Relaxed point defects in AlGeSe (P-3m1)

Each is one defect in a periodic cell, named by the atoms that it adds and removes. Nearby atoms may have rearranged, and its site needn't be the most stable one. Unless it was free, the lattice is the bulk crystal's, which may come from another functional.

One Se vacancy (Al24Ge24Se23), relaxed in r2SCAN+rVV10:
71
Lattice="0 0 11.3452 11.5233 6.653 0 -11.5233 6.653 0" pbc="T T T"
Ge -3.833 2.223 0.445
Ge 3.833 2.223 0.445
Ge -9.611 5.549 0.445
Ge -5.771 5.55 0.449
Ge -1.921 5.535 0.445
Ge 1.921 5.535 0.445
Ge 5.771 5.55 0.449
Ge 9.611 5.549 0.445
Ge -3.841 8.871 0.434
Ge 0 8.86 0.449
Ge 3.841 8.871 0.434
Ge 0 2.218 0.582
Al -3.832 2.218 2.904
Al 3.832 2.218 2.904
Al -5.768 5.548 2.9
Al -1.916 5.536 2.904
Al 1.916 5.536 2.904
Al 5.768 5.548 2.9
Al -9.608 5.552 2.904
Al 9.608 5.552 2.904
Al -3.841 8.871 2.888
Al 0 8.863 2.9
Al 3.841 8.871 2.888
Al 0 2.218 3.004
Se -3.845 4.438 3.984
Se 3.845 4.438 3.984
Se 0 4.451 4.036
Se -9.589 7.754 4.036
Se -5.763 7.767 3.981
Se -1.925 7.758 3.981
Se 1.925 7.758 3.981
Se 5.763 7.767 3.981
Se 9.589 7.754 4.036
Se -3.836 11.087 3.981
Se 0 11.084 3.984
Se 3.836 11.087 3.981
Se -5.764 5.546 7.34
Se 5.764 5.546 7.34
Se 0 8.868 7.34
Se -3.743 2.213 7.376
Se 3.743 2.213 7.376
Se -1.867 5.461 7.376
Se 1.867 5.461 7.376
Se -9.648 5.632 7.376
Se 9.648 5.632 7.376
Se -3.841 8.871 7.356
Se 3.841 8.871 7.356
Al -3.831 4.43 8.426
Al 3.831 4.43 8.426
Al -7.707 4.468 8.419
Al 7.707 4.468 8.419
Al -1.905 7.724 8.419
Al 1.905 7.724 8.419
Al -5.802 7.767 8.419
Al 5.802 7.767 8.419
Al 0 11.1 8.426
Al -1.686 1.244 8.454
Al 1.686 1.244 8.454
Al 0 4.164 8.454
Ge -1.878 1.133 10.914
Ge 1.878 1.133 10.914
Ge -7.691 4.443 10.871
Ge -3.852 4.442 10.879
Ge 0 4.386 10.914
Ge 3.852 4.442 10.879
Ge 7.691 4.443 10.871
Ge -5.773 7.766 10.871
Ge -1.918 7.75 10.871
Ge 1.918 7.75 10.871
Ge 5.773 7.766 10.871
Ge 0 11.076 10.879
